Relaxed structures from a DFT study of interstitial N in In4AsP3 (P-43m)

They can include metastable forms and reference structures, such as a clean host or a free molecule. Learned potentials proposed many of the starting structures, and made any amorphous part.

A periodic cell (As6In24NP18, charge -3), relaxed in r2SCAN+rVV10:
49
Lattice="-5.9341 -5.9341 5.9341 -5.9341 5.9341 5.9341 -5.9341 0 -11.8683" pbc="T T T"
In -7.386 -1.442 -10.358
In -7.469 1.437 -7.404
P -8.871 -2.991 -6.13
P -8.926 2.976 -5.991
As -11.839 -0.034 -5.915
As -11.76 -5.821 -5.831
As -6.035 -0.111 -5.828
In -4.458 1.428 -4.383
In -10.364 1.593 -4.433
In -10.143 -4.213 -4.216
In -7.627 -1.715 -4.217
P -12.079 -2.991 -2.977
N -8.899 -2.954 -2.97
P -8.902 0.194 -2.97
P -11.889 2.976 -2.964
P -2.918 0.001 -2.916
In -7.66 -4.216 -1.729
In -10.172 -1.72 -1.723
In -13.34 1.429 -1.555
In -4.337 -1.536 -1.483
In -7.435 1.588 -1.508
In -10.391 4.399 -1.448
As -11.765 -0.111 -0.112
As -5.957 -0.032 -0.024
P -8.873 2.973 0.047
P -8.927 -2.996 0.191
In -13.341 -1.538 1.442
In -10.33 1.44 1.464
In -4.457 1.517 1.468
In -7.407 4.485 1.488
In -7.456 -1.526 1.564
P -3.004 0.015 2.922
P -11.843 -2.959 2.96
P -5.933 -2.978 2.964
P -14.834 -0.209 2.961
P -8.86 0.017 3.005
P -11.657 2.944 2.971
P -5.933 2.987 2.963
In -4.408 -1.528 4.362
In -10.414 -1.44 4.416
In -7.396 -4.437 4.47
In -7.404 1.513 4.463
As -11.976 0.114 5.824
P -8.958 -2.959 5.865
P -8.843 2.971 5.995
In -7.527 -1.533 7.412
In -10.406 1.497 7.392
P -8.948 0 8.843
In -10.394 -1.45 10.374

A periodic cell (As6In24NP18, charge -1), relaxed in r2SCAN+rVV10:
49
Lattice="-5.9341 -5.9341 5.9341 -5.9341 5.9341 5.9341 -5.9341 0 -11.8683" pbc="T T T"
In -7.379 1.499 -7.528
P -8.926 2.864 -6.055
P -8.86 -2.839 -6.015
As -5.822 0.017 -6.049
As -11.724 -5.876 -5.823
In -7.374 -1.403 -4.515
In -10.363 1.469 -4.472
In -10.257 -4.179 -4.369
In -13.321 4.427 -4.447
N -8.83 -4.819 -2.981
P -11.919 -2.834 -2.994
P -5.807 -2.781 -3.039
P -8.894 -0.005 -2.991
P -2.816 0.037 -2.957
P -11.932 2.847 -3.009
P -5.877 2.845 -3.022
In -7.459 -3.987 -1.576
In -10.382 4.238 -1.576
In -10.423 -1.414 -1.484
In -4.324 -1.408 -1.515
In -13.44 1.48 -1.506
In -7.428 1.493 -1.517
As -5.911 0.008 0.006
P -8.921 2.865 0.032
P -8.937 -2.806 0.076
As -11.969 -0.001 0.058
In -7.443 4.456 1.383
In -10.253 -4.48 1.486
In -13.418 -1.712 1.45
In -10.392 1.465 1.541
In -4.411 1.551 1.485
In -7.432 -1.429 1.576
P -2.924 0.027 2.883
P -5.948 3.015 2.909
P -5.905 -2.936 2.953
P -8.924 0.023 3.022
P -14.414 -0.475 3.351
In -4.398 -1.438 4.345
In -10.463 -1.495 4.382
In -7.446 1.571 4.4
In -4.446 4.434 4.411
In -7.337 -4.381 4.497
As -11.978 0.139 5.784
P -8.931 -2.921 5.892
As -5.952 0.007 5.866
P -8.882 3.005 5.93
In -7.506 -1.434 7.397
In -10.408 1.506 7.369
P -8.974 0.028 8.873

A periodic cell (As6In24NP18, charge +1), relaxed in r2SCAN+rVV10:
49
Lattice="-5.9341 -5.9341 5.9341 -5.9341 5.9341 5.9341 -5.9341 0 -11.8683" pbc="T T T"
In -7.683 1.224 -7.4
As -5.854 0.017 -6.012
P -8.919 2.98 -5.985
P -8.842 -2.947 -5.932
As -11.908 0.003 -5.89
As -11.899 -5.833 -5.769
In -7.349 -1.475 -4.477
In -10.076 -4.507 -4.373
In -10.376 1.545 -4.446
P -8.77 0.115 -3.08
P -12.476 -2.972 -2.97
N -10.889 -2.969 -2.992
P -2.982 0.003 -2.95
P -11.874 2.98 -2.979
In -10.058 -1.442 -1.613
In -4.447 -1.523 -1.53
In -13.352 1.509 -1.521
In -7.379 1.556 -1.508
In -10.309 4.384 -1.544
As -11.803 -0.093 -0.155
P -8.831 -2.985 -0.032
As -5.936 -0.001 -0.005
P -8.883 2.95 0.001
In -13.261 -1.593 1.414
In -10.375 1.46 1.442
In -10.312 -4.414 1.478
In -7.47 -1.46 1.512
In -1.564 -1.517 1.535
In -7.461 4.434 1.527
In -4.504 1.518 1.57
P -11.796 -2.979 2.945
P -11.858 2.939 2.919
P -6.085 -2.972 3.003
P -3.179 -0.166 2.974
P -14.675 -0.136 2.965
P -8.931 0.014 2.968
P -5.977 3.002 3.028
In -10.358 -1.5 4.435
In -13.315 1.472 4.41
In -7.477 1.505 4.439
In -7.509 -4.435 4.503
In -4.569 -1.638 4.508
In -4.528 4.499 4.509
P -8.935 2.972 5.936
P -8.959 -2.96 6.011
As -11.861 -0.017 5.958
In -7.724 -1.219 7.443
In -10.482 1.618 7.442
P -9.101 0.168 8.992

A periodic cell (As6In24NP18, charge +1, atomic moments summing to 1.1 μB), relaxed in r2SCAN+rVV10:
49
Lattice="-5.9341 -5.9341 5.9341 -5.9341 5.9341 5.9341 -5.9341 0 -11.8683" pbc="T T T"
In -7.421 -1.464 -10.362
In -7.436 1.513 -7.531
P -8.86 -2.821 -5.992
As -5.884 0.107 -5.962
P -8.919 2.921 -6.009
As -11.761 -5.85 -5.817
In -7.41 -1.385 -4.46
In -10.354 -4.098 -4.424
In -10.363 1.514 -4.436
P -5.872 -2.809 -3.008
P -8.901 0.041 -2.968
P -11.938 2.905 -2.98
P -5.861 2.907 -2.956
P -11.921 -2.813 -2.934
P -2.871 0.039 -2.919
In -7.438 -4.106 -1.528
In -16.308 -1.45 -1.492
In -10.39 -1.388 -1.476
In -4.382 -1.413 -1.479
In -13.497 1.498 -1.537
In -7.437 1.516 -1.504
In -10.576 4.177 -1.295
P -8.935 -2.833 0.045
As -11.92 0.103 0.023
As -5.925 0.051 0.024
P -8.879 2.921 0.07
In -13.167 -1.753 1.304
In -10.237 -4.434 1.535
In -7.427 -1.434 1.549
In -4.427 1.585 1.507
In -7.425 4.486 1.488
In -10.364 1.511 1.59
P -2.969 0.038 2.914
N -14.811 1.002 2.94
P -5.932 -2.929 2.965
P -14.857 -0.606 2.956
P -8.897 0.035 3.012
P -5.933 3.036 2.965
In -10.373 -1.465 4.427
In -4.44 -1.425 4.376
In -7.444 1.586 4.42
In -7.368 -4.377 4.496
As -11.97 0.08 5.811
P -8.906 -2.915 5.929
As -5.946 0.054 5.905
P -8.893 3.022 5.937
In -7.481 -1.417 7.41
In -10.431 1.556 7.369
P -8.993 0.035 8.849

A periodic cell (As6In24NP18, charge +3), relaxed in r2SCAN+rVV10:
49
Lattice="-5.9341 -5.9341 5.9341 -5.9341 5.9341 5.9341 -5.9341 0 -11.8683" pbc="T T T"
In -10.288 -1.572 -7.441
In -7.436 1.378 -7.447
As -5.873 -0.035 -5.95
P -8.879 2.907 -5.988
P -8.89 -3.025 -5.892
As -11.813 -0.072 -5.926
In -10.329 -4.565 -4.44
In -7.374 -1.573 -4.448
In -4.421 1.444 -4.385
In -10.35 1.497 -4.409
In -13.371 4.362 -4.428
N -11.852 -3.422 -2.998
P -11.867 -1.871 -3.016
P -8.855 -0.055 -3.002
P -2.953 -0.068 -2.97
P -11.849 2.939 -2.969
P -5.987 2.902 -3.029
P -14.85 -0.049 -2.934
In -4.389 -1.556 -1.491
In -13.345 1.5 -1.523
In -7.392 1.482 -1.476
In -10.33 4.364 -1.499
In -9.901 -1.254 -1.061
As -5.934 -0.082 0
As -11.895 -0.03 0.028
P -8.891 2.908 -0.008
P -8.774 -3.089 0.11
In -13.429 -1.559 1.497
In -4.486 1.448 1.521
In -10.315 1.49 1.538
In -7.452 4.367 1.5
In -7.351 -1.558 1.598
P -2.958 -0.035 2.925
P -5.872 -3.03 3.015
P -8.888 -0.064 2.972
P -14.818 -0.035 3.008
P -11.829 2.926 2.972
P -5.942 2.917 2.979
In -10.446 -1.561 4.321
In -7.416 -4.498 4.385
In -13.301 1.452 4.421
In -7.458 1.481 4.416
In -4.46 4.364 4.446
P -9.031 -3.11 5.801
As -11.847 -0.084 5.937
P -8.882 2.911 5.948
As -5.963 5.892 5.948
In -7.946 -1.259 6.965
In -10.388 1.488 7.41

A periodic cell (As6In24NP18, charge -2, atomic moments summing to 0.7 μB), relaxed in r2SCAN+rVV10:
49
Lattice="-5.9341 -5.9341 5.9341 -5.9341 5.9341 5.9341 -5.9341 0 -11.8683" pbc="T T T"
In -7.398 -1.45 -10.386
In -7.407 1.453 -7.43
P -8.869 -2.995 -6.145
As -11.823 -0.008 -5.952
P -8.886 2.974 -6.012
As -11.759 -5.847 -5.861
As -6.015 -0.092 -5.84
In -10.351 1.6 -4.463
In -4.464 1.426 -4.355
In -10.11 -4.296 -4.288
In -7.662 -1.653 -4.288
P -11.938 -2.982 -2.987
N -8.896 -2.959 -2.968
P -8.901 0.204 -2.972
P -11.888 2.975 -2.993
P -2.949 -0.026 -2.896
In -7.69 -4.296 -1.651
In -10.136 -1.655 -1.655
In -13.331 1.428 -1.58
In -4.423 -1.529 -1.469
In -7.45 1.599 -1.482
In -10.41 4.384 -1.455
As -11.784 -0.098 -0.099
As -5.977 -0.008 0.007
P -8.915 2.973 0.067
P -8.931 -2.996 0.207
In -13.324 -1.556 1.449
In -10.392 1.451 1.487
In -4.444 1.527 1.479
In -7.431 4.471 1.506
In -7.461 -1.511 1.585
P -2.969 0.03 2.919
P -11.842 -2.96 2.989
P -5.933 -2.983 2.964
P -14.833 -0.225 2.963
P -8.896 0.032 3.009
P -11.797 2.95 2.978
P -5.934 2.989 2.963
In -4.403 -1.513 4.342
In -10.402 -1.447 4.447
In -7.422 1.528 4.448
In -7.404 -4.446 4.467
P -8.924 -2.955 5.893
As -11.977 0.09 5.857
P -8.877 2.979 5.969
In -7.444 -1.525 7.396
In -10.397 1.488 7.398
P -8.915 -0.023 8.827
In -10.37 -1.462 10.355

A periodic cell (As6In24NP18, atomic moments summing to 0.5 μB), relaxed in r2SCAN+rVV10:
49
Lattice="-5.9341 -5.9341 5.9341 -5.9341 5.9341 5.9341 -5.9341 0 -11.8683" pbc="T T T"
In -7.413 1.507 -7.52
P -8.864 -2.842 -6.018
As -5.854 0.056 -6.001
P -8.894 2.907 -6.005
As -11.738 -5.875 -5.826
In -7.387 -1.417 -4.498
In -10.349 1.493 -4.453
In -10.328 -4.122 -4.409
In -13.327 4.435 -4.435
N -8.884 -4.849 -3.013
P -11.931 -2.821 -2.962
P -5.833 -2.811 -3.029
P -8.885 0.003 -2.99
P -11.916 2.876 -2.987
P -5.838 2.856 -2.993
P -2.831 0.017 -2.95
In -7.459 -4.071 -1.583
In -16.292 -1.488 -1.498
In -10.392 -1.415 -1.49
In -4.346 -1.422 -1.507
In -13.47 1.484 -1.541
In -7.421 1.492 -1.523
In -10.455 4.228 -1.425
P -8.923 -2.835 0.047
As -5.908 0.02 0.007
As -11.92 0.059 0.015
P -8.88 2.881 0.046
In -13.233 -1.704 1.394
In -7.412 4.446 1.44
In -10.229 -4.473 1.499
In -7.424 -1.441 1.549
In -4.405 1.554 1.489
In -10.36 1.486 1.554
P -5.918 -2.945 2.947
P -2.937 0.025 2.898
P -5.92 3.01 2.942
P -8.903 0.017 3.008
P -14.679 -0.527 3.086
In -4.418 -1.44 4.349
In -10.394 -1.501 4.402
In -7.436 1.564 4.402
In -7.346 -4.4 4.485
As -11.979 0.085 5.773
P -8.899 -2.932 5.907
As -5.936 0.027 5.882
P -8.88 3.003 5.924
In -10.427 1.525 7.346
In -7.488 -1.423 7.397
P -8.991 0.024 8.846

A periodic cell (As6In24NP18, charge +2, atomic moments summing to 0.6 μB), relaxed in r2SCAN+rVV10:
49
Lattice="-5.9341 -5.9341 5.9341 -5.9341 5.9341 5.9341 -5.9341 0 -11.8683" pbc="T T T"
In -7.748 1.204 -7.208
P -8.818 -2.925 -5.958
As -5.837 0.016 -5.969
As -11.867 0.014 -5.933
P -8.961 3.008 -5.92
As -11.891 -5.833 -5.808
In -10.08 -4.489 -4.452
In -7.332 -1.498 -4.446
In -10.397 1.522 -4.39
P -8.803 0.055 -3.053
P -12.548 -2.973 -2.974
N -10.978 -2.971 -2.993
P -2.973 -0.001 -2.954
P -5.909 2.946 -2.983
P -11.879 2.991 -2.966
In -10.073 -1.465 -1.523
In -4.426 -1.523 -1.519
In -13.334 1.493 -1.523
In -7.405 1.527 -1.495
In -10.314 4.396 -1.543
As -11.817 -0.091 -0.115
P -8.819 -3.01 -0.001
As -5.927 -0.007 -0.008
P -8.894 2.954 -0.008
In -10.316 -4.402 1.518
In -13.293 -1.553 1.461
In -7.444 -1.469 1.512
In -1.537 -1.504 1.525
In -10.359 1.462 1.454
In -7.471 4.436 1.509
In -4.514 1.532 1.553
P -11.836 2.934 2.938
P -6.023 -2.974 2.984
P -14.716 -0.072 2.98
P -3.109 -0.088 2.958
P -8.916 -0.002 2.964
P -5.982 3.004 3.006
In -10.39 -1.495 4.4
In -13.297 1.478 4.423
In -7.478 1.517 4.42
In -7.476 -4.433 4.455
In -4.515 -1.609 4.458
In -4.534 4.481 4.484
P -8.976 -2.992 5.946
P -8.91 2.975 5.945
As -11.852 -0.023 5.961
In -7.779 -1.192 7.25
In -10.436 1.588 7.433
P -9.038 0.104 8.976

A periodic cell (As6In24NP18, charge +2, atomic moments summing to 0.6 μB), relaxed in r2SCAN+rVV10:
49
Lattice="-5.9341 -5.9341 5.9341 -5.9341 5.9341 5.9341 -5.9341 0 -11.8683" pbc="T T T"
P -8.711 -0.088 -8.963
In -7.341 1.562 -7.562
P -8.91 -2.945 -6.017
As -5.925 0.011 -6.002
P -8.719 2.945 -5.916
In -10.333 -4.435 -4.52
In -7.436 -1.513 -4.494
In -10.29 1.518 -4.513
In -13.255 4.33 -4.529
P -11.814 -2.888 -3.133
P -5.995 -2.989 -2.972
P -8.91 -0.027 -3.043
P -11.807 2.913 -3.043
P -5.971 2.92 -2.977
P -3.079 0.017 -2.943
In -10.349 -1.503 -1.559
In -13.383 1.543 -1.591
In -7.533 1.522 -1.568
In -10.383 4.434 -1.572
In -7.49 -4.468 -1.499
In -4.589 -1.447 -1.507
In -16.004 -1.42 -1.373
As -11.925 -0.017 -0.105
P -8.921 -2.96 -0.027
As -6.039 0.082 0.029
P -8.998 2.93 -0.043
In -4.175 1.288 1.36
In -10.5 1.499 1.429
In -10.391 -4.412 1.461
In -13.305 -1.465 1.539
In -7.479 -1.515 1.498
In -7.683 4.391 1.519
P -9.129 -0.116 2.863
P -14.854 0 2.919
P -5.987 -2.938 2.974
N -6.917 2.928 3.04
P -5.487 2.387 3.482
In -4.384 -1.482 4.315
In -7.47 -4.444 4.369
In -8.093 1.522 4.381
In -10.489 -1.578 4.457
As -5.88 0.342 5.53
P -8.865 -2.924 5.897
As -11.97 -0.099 6.005
P -9.111 3.055 6.023
In -7.352 -1.381 7.265
In -10.506 1.473 7.472
P -8.87 0.012 8.778
As -11.845 -0.027 11.759

A periodic cell (As6In24NP18, charge +2, atomic moments summing to 0.6 μB), relaxed in r2SCAN+rVV10:
49
Lattice="-5.9341 -5.9341 5.9341 -5.9341 5.9341 5.9341 -5.9341 0 -11.8683" pbc="T T T"
In -7.461 1.256 -7.464
In -10.382 -1.599 -7.394
As -5.851 -0.068 -5.952
P -8.837 2.909 -6.036
As -11.844 -0.038 -5.887
P -8.938 -3.026 -5.846
In -10.306 -4.681 -4.414
In -7.395 -1.551 -4.446
In -10.33 1.536 -4.441
N -11.849 -3.774 -2.972
P -11.863 -2.193 -2.988
P -2.955 -0.019 -2.968
P -8.742 0.103 -3.04
P -11.854 2.95 -2.969
In -4.396 -1.543 -1.526
In -13.371 1.531 -1.497
In -7.317 1.547 -1.489
In -10.297 4.346 -1.511
In -9.961 -1.23 -1.326
P -8.832 -3.027 -0.01
As -5.913 -0.06 -0.01
As -11.866 -0.025 -0.027
P -8.86 2.907 0.004
In -10.331 -4.454 1.498
In -13.331 -1.604 1.453
In -7.429 -1.52 1.523
In -10.328 1.481 1.512
In -4.471 1.456 1.532
In -7.452 4.385 1.529
P -11.804 -2.979 2.927
P -3.032 -0.114 2.948
P -11.838 2.934 2.949
P -5.978 -2.973 3
P -14.741 -0.115 2.982
P -8.89 -0.031 2.968
P -5.94 2.926 2.987
In -7.443 -4.454 4.434
In -10.363 -1.518 4.403
In -13.307 1.457 4.399
In -7.447 1.47 4.431
In -4.451 4.385 4.438
P -8.959 -3.031 5.93
As -11.87 -0.061 5.947
P -8.918 2.909 5.928
As -5.991 5.866 5.946
In -7.847 -1.234 7.251
In -10.466 1.552 7.42
In -7.478 4.345 7.442
P -9.039 0.109 8.971

A periodic cell (As6In24NP18, charge +1, atomic moments summing to 1.1 μB), relaxed in r2SCAN+rVV10:
49
Lattice="-5.9341 -5.9341 5.9341 -5.9341 5.9341 5.9341 -5.9341 0 -11.8683" pbc="T T T"
In -7.442 1.176 -7.468
P -8.823 2.869 -6.042
P -8.991 -3.023 -5.869
As -5.88 -0.125 -5.9
In -10.368 -4.685 -4.451
In -10.348 1.523 -4.458
In -7.457 -1.584 -4.421
N -11.858 -3.941 -3.013
P -8.836 0.046 -3.021
P -2.967 -0.033 -2.992
P -11.882 2.931 -2.98
P -12.148 -2.374 -2.702
In -4.422 -1.524 -1.522
In -13.418 1.516 -1.502
In -7.379 1.507 -1.518
In -10.334 4.333 -1.513
In -10.173 -1.269 -1.353
P -8.902 -3.013 -0.04
As -5.927 -0.037 -0.015
As -11.892 0.062 0.048
P -8.875 2.905 -0.003
In -13.342 -1.598 1.442
In -10.354 -4.457 1.493
In -7.457 -1.529 1.479
In -10.35 1.527 1.548
In -4.439 1.473 1.497
In -7.444 4.403 1.48
P -11.831 -2.991 2.936
P -5.99 -2.992 2.948
P -3.03 -0.137 2.902
P -8.904 -0.033 2.943
P -5.93 2.945 2.92
P -14.795 -0.13 2.957
P -11.878 2.948 2.987
In -7.445 -4.474 4.402
In -4.472 -1.594 4.423
In -10.354 -1.531 4.406
In -13.378 1.45 4.382
In -7.443 1.497 4.357
In -4.391 4.35 4.377
P -8.903 -3.011 5.92
As -11.88 -0.038 5.904
As -5.903 0.031 5.87
P -8.919 2.908 5.881
As -5.966 5.814 5.862
In -7.638 -1.274 7.253
In -10.44 1.534 7.39
In -7.462 4.336 7.391
P -8.997 0.074 8.895

A periodic cell (As6In24NP18, atomic moments summing to 0.5 μB), relaxed in r2SCAN+rVV10:
49
Lattice="-5.9341 -5.9341 5.9341 -5.9341 5.9341 5.9341 -5.9341 0 -11.8683" pbc="T T T"
P -8.925 -0.1 -8.743
In -7.492 1.545 -7.409
In -10.391 -1.599 -7.331
As -5.964 0.001 -5.965
P -8.977 3.023 -5.947
P -8.906 -2.983 -5.835
In -10.442 -4.393 -4.382
In -7.437 -1.477 -4.402
In -10.379 1.525 -4.425
In -13.312 -1.337 -4.23
P -2.976 -0.086 -3.146
P -5.919 -2.95 -2.965
P -8.9 0.025 -2.968
P -11.893 3.007 -3
P -11.853 -2.92 -2.854
P -14.881 0.098 -2.869
In -7.406 1.55 -1.577
In -10.287 -1.501 -1.452
In -4.387 -1.486 -1.543
In -13.371 1.591 -1.473
In -10.378 4.449 -1.546
As -5.844 0.097 -0.063
P -8.897 2.973 -0.092
P -8.811 -2.983 0.002
As -11.847 0.041 -0.022
In -10.367 -4.426 1.432
In -13.428 -1.439 1.432
In -7.354 -1.429 1.415
In -7.387 4.377 1.381
In -1.548 -1.441 1.505
In -10.352 1.576 1.462
In -4.482 1.398 1.752
P -11.919 -2.948 2.808
P -5.892 -2.919 2.884
P -14.861 0.025 2.95
P -8.829 0.081 2.854
P -5.981 3.008 3.01
In -7.527 -4.398 4.108
In -10.298 -1.524 4.129
In -13.313 1.457 4.411
In -7.469 1.539 4.44
N -9.112 -3.125 4.894
As -11.728 -0.096 5.845
As -6.087 -5.777 5.899
As -5.96 0.017 5.939
P -8.907 3.001 5.933
P -8.704 -3.142 6.487
In -10.345 1.504 7.399
In -10.461 -1.414 10.411

A periodic cell (As6In24NP18, charge -1), relaxed in r2SCAN+rVV10:
49
Lattice="-5.9341 -5.9341 5.9341 -5.9341 5.9341 5.9341 -5.9341 0 -11.8683" pbc="T T T"
In -7.451 1.483 -7.46
P -8.943 -3.071 -6.023
As -5.972 0.01 -5.914
P -8.871 2.984 -5.935
As -11.594 -0.178 -5.83
In -7.686 -1.432 -4.577
In -10.368 -4.438 -4.383
In -13.338 -1.526 -4.421
In -10.33 1.596 -4.368
P -6.297 -2.859 -3.07
P -3.005 0.113 -3.013
P -11.952 2.985 -2.989
P -11.861 -2.963 -2.924
P -14.75 -0.036 -2.919
P -8.939 0.053 -2.915
P -6.002 2.979 -2.916
In -4.783 -1.268 -1.801
In -7.503 -4.442 -1.498
In -16.275 -1.506 -1.502
In -10.421 4.382 -1.462
In -10.452 -1.404 -1.436
In -13.238 1.412 -1.412
In -7.506 1.545 -1.398
P -8.971 -2.957 -0.046
As -5.952 0.048 0.077
P -8.977 2.968 0.15
As -11.655 0.178 0.259
In -7.462 -1.582 1.44
In -10.42 -4.342 1.505
In -13.322 -1.434 1.463
In -4.384 1.543 1.541
In -7.46 4.466 1.541
In -10.082 1.869 2.27
P -5.928 -3.023 2.884
P -2.931 -0.045 2.903
P -14.876 -0.062 2.993
P -5.919 2.958 2.987
P -8.765 -0.137 3.059
In -4.368 -1.616 4.299
N -9.559 2.927 4.329
In -7.435 -4.404 4.41
In -10.378 -1.528 4.458
In -7.107 1.22 4.469
P -8.764 2.614 5.724
As -5.932 -5.918 5.917
P -8.876 -2.963 5.945
As -11.866 0.016 5.942
In -7.522 4.347 7.239
In -10.258 1.453 7.442

A periodic cell (As12In48NP36, charge -1), relaxed in r2SCAN+rVV10:
97
Lattice="5.9341 11.8683 5.9341 5.9341 5.9341 -11.8683 -5.9341 11.8683 -5.9341" pbc="T T T"
In 1.487 16.096 -13.402
P 3.005 8.877 -11.855
As 0.059 17.749 -11.92
As 0.027 11.831 -11.845
P 2.972 14.733 -11.812
P -2.946 14.821 -11.841
P 2.931 20.877 -11.771
In 4.429 16.332 -10.458
In -1.441 16.279 -10.371
In 1.514 19.278 -10.377
In 4.412 10.38 -10.346
In 1.524 13.32 -10.307
In 4.451 22.258 -10.29
P 2.996 5.911 -8.891
P 0.045 8.889 -8.895
P 5.899 8.966 -8.868
P -2.947 11.849 -8.887
P 0.027 14.813 -8.884
P 5.939 14.874 -8.95
P 2.99 17.795 -8.915
P 5.97 20.757 -8.888
P 2.941 23.723 -8.864
P 5.864 26.58 -8.912
P 2.971 11.842 -8.849
In 4.44 13.414 -7.478
In 7.46 16.292 -7.459
In 4.462 7.424 -7.433
In 1.51 10.349 -7.388
In 7.423 10.404 -7.416
In -1.485 13.36 -7.422
In 1.516 16.312 -7.446
In 4.447 19.3 -7.445
In 1.491 22.193 -7.437
In 7.476 22.204 -7.429
In 4.401 25.181 -7.394
P 2.959 14.822 -5.954
P -2.918 14.905 -5.99
As 0.022 17.865 -5.96
As 0.032 5.899 -5.923
P 2.998 8.879 -5.926
As -0.043 11.815 -5.888
As 5.924 11.925 -5.928
P 8.925 14.843 -5.94
As 5.959 17.792 -5.935
P 2.989 20.763 -5.933
As -5.776 11.882 -5.791
In -1.521 10.153 -4.46
In -1.466 16.341 -4.463
In 4.446 16.258 -4.459
In 1.577 7.384 -4.429
In 4.437 10.374 -4.435
In 1.503 13.344 -4.441
In 7.469 13.384 -4.421
In 10.402 16.283 -4.418
In 1.531 19.322 -4.415
In 7.476 19.289 -4.418
In 4.449 22.205 -4.409
In -4.322 13.575 -4.343
P -2.944 5.913 -2.961
P 3.035 5.909 -2.981
P 0.072 8.791 -2.979
P 5.932 8.888 -2.991
P 2.967 11.86 -2.963
N -2.904 12.958 -2.955
P 5.949 14.826 -2.963
P 0.116 14.947 -3.023
P -2.956 17.804 -2.971
P 3.02 17.79 -3.01
P 0.008 20.777 -2.959
P 0.026 2.942 -2.943
P -2.549 11.369 -2.566
In 1.535 4.449 -1.54
In -1.479 7.417 -1.492
In 4.406 7.481 -1.512
In 1.425 10.394 -1.526
In 4.434 13.365 -1.507
In -1.515 13.724 -1.537
In 1.595 16.326 -1.5
In 7.468 16.269 -1.498
In 4.488 19.249 -1.55
In -1.489 19.298 -1.504
In 1.528 22.217 -1.482
As -0.058 11.996 -0.079
P 2.967 20.644 -0.086
As 0.023 5.906 0.008
P 2.934 8.942 -0.013
As 5.943 11.857 0.005
P 2.992 14.821 0.019
As 0.009 17.766 -0.008
In 1.516 7.444 1.497
In 4.421 10.358 1.511
In 1.526 13.326 1.513
In 7.459 13.355 1.522
In 4.451 16.266 1.525
In 1.513 19.265 1.5
P 3.03 11.881 3.017
In 4.531 13.331 4.518

A periodic cell (As12In48NP36, charge +1, atomic moments summing to 1.1 μB), relaxed in r2SCAN+rVV10:
97
Lattice="5.9341 11.8683 5.9341 5.9341 5.9341 -11.8683 -5.9341 11.8683 -5.9341" pbc="T T T"
P 2.947 17.158 -14.847
In 1.296 16.022 -13.167
P 2.976 8.9 -11.865
As 0.007 11.859 -11.868
P -2.96 14.842 -11.863
As 0 17.835 -11.866
P 2.983 14.755 -11.797
P 2.921 20.857 -11.83
In 4.4 10.393 -10.371
In -1.493 16.291 -10.361
In 4.419 16.335 -10.384
In 1.488 13.32 -10.304
In 1.524 19.325 -10.342
In 4.435 22.263 -10.334
P 2.961 5.945 -8.898
P 0.008 8.911 -8.893
P 5.895 8.989 -8.854
P -2.962 11.879 -8.91
P 2.973 11.863 -8.864
P 0.012 14.839 -8.893
P 5.934 14.879 -8.921
P 2.972 17.813 -8.897
P 5.933 20.769 -8.909
P 2.929 23.732 -8.902
P 5.864 26.619 -8.917
In 4.411 7.456 -7.459
In -1.523 13.39 -7.461
In 4.426 13.424 -7.461
In 1.509 10.361 -7.424
In 7.426 10.449 -7.425
In 1.501 16.324 -7.439
In 7.451 16.322 -7.449
In 4.429 19.324 -7.437
In 1.486 22.229 -7.433
In 7.443 22.215 -7.444
In 4.369 25.187 -7.419
P -2.913 14.93 -5.981
As 0.019 17.873 -5.951
As 0.006 5.925 -5.926
P 2.979 8.906 -5.926
As -0.002 11.899 -5.93
As 5.921 11.938 -5.927
P 2.956 14.852 -5.946
P 8.921 14.877 -5.931
As 5.941 17.816 -5.939
P 2.974 20.789 -5.936
As -5.833 11.917 -5.837
In -1.304 10.088 -4.628
In 4.437 16.295 -4.451
In -1.48 16.384 -4.451
In 1.57 7.389 -4.446
In 4.436 10.391 -4.441
In 1.531 13.39 -4.418
In 7.452 13.421 -4.426
In -4.419 13.644 -4.429
In 10.379 16.334 -4.415
In 7.441 19.324 -4.428
In 1.518 19.356 -4.416
In 4.435 22.233 -4.427
P 0.005 2.966 -2.958
P 3.007 5.931 -2.962
P 0.075 8.82 -2.95
P 5.928 8.919 -2.984
P 2.977 11.879 -2.969
N -2.948 12.832 -2.986
P 0.054 14.929 -3.018
P 5.936 14.855 -2.966
P 2.975 17.802 -3.005
P 0.009 20.811 -2.951
In 4.457 19.257 -1.561
In 1.497 4.462 -1.536
In -1.509 7.413 -1.511
In 4.418 7.49 -1.511
In 1.494 10.399 -1.52
In 4.434 13.391 -1.511
In -1.505 13.643 -1.52
In 1.544 16.335 -1.501
In 7.444 16.299 -1.503
In -1.502 19.346 -1.508
In 1.522 22.268 -1.491
As -0.093 11.918 -0.101
P 2.954 20.686 -0.07
As 0.012 5.945 0.013
P 2.955 8.943 -0.004
As 5.931 11.882 0.003
P 2.964 14.834 -0.004
As -0.01 17.807 -0.013
In 1.509 7.479 1.504
In 4.424 10.387 1.514
In 1.474 13.368 1.47
In 7.44 13.389 1.505
In 4.428 16.28 1.507
In 1.508 19.274 1.507
P 2.972 5.974 2.965
P 2.97 11.901 2.967
P 2.97 17.789 2.967
In 4.465 13.366 4.463
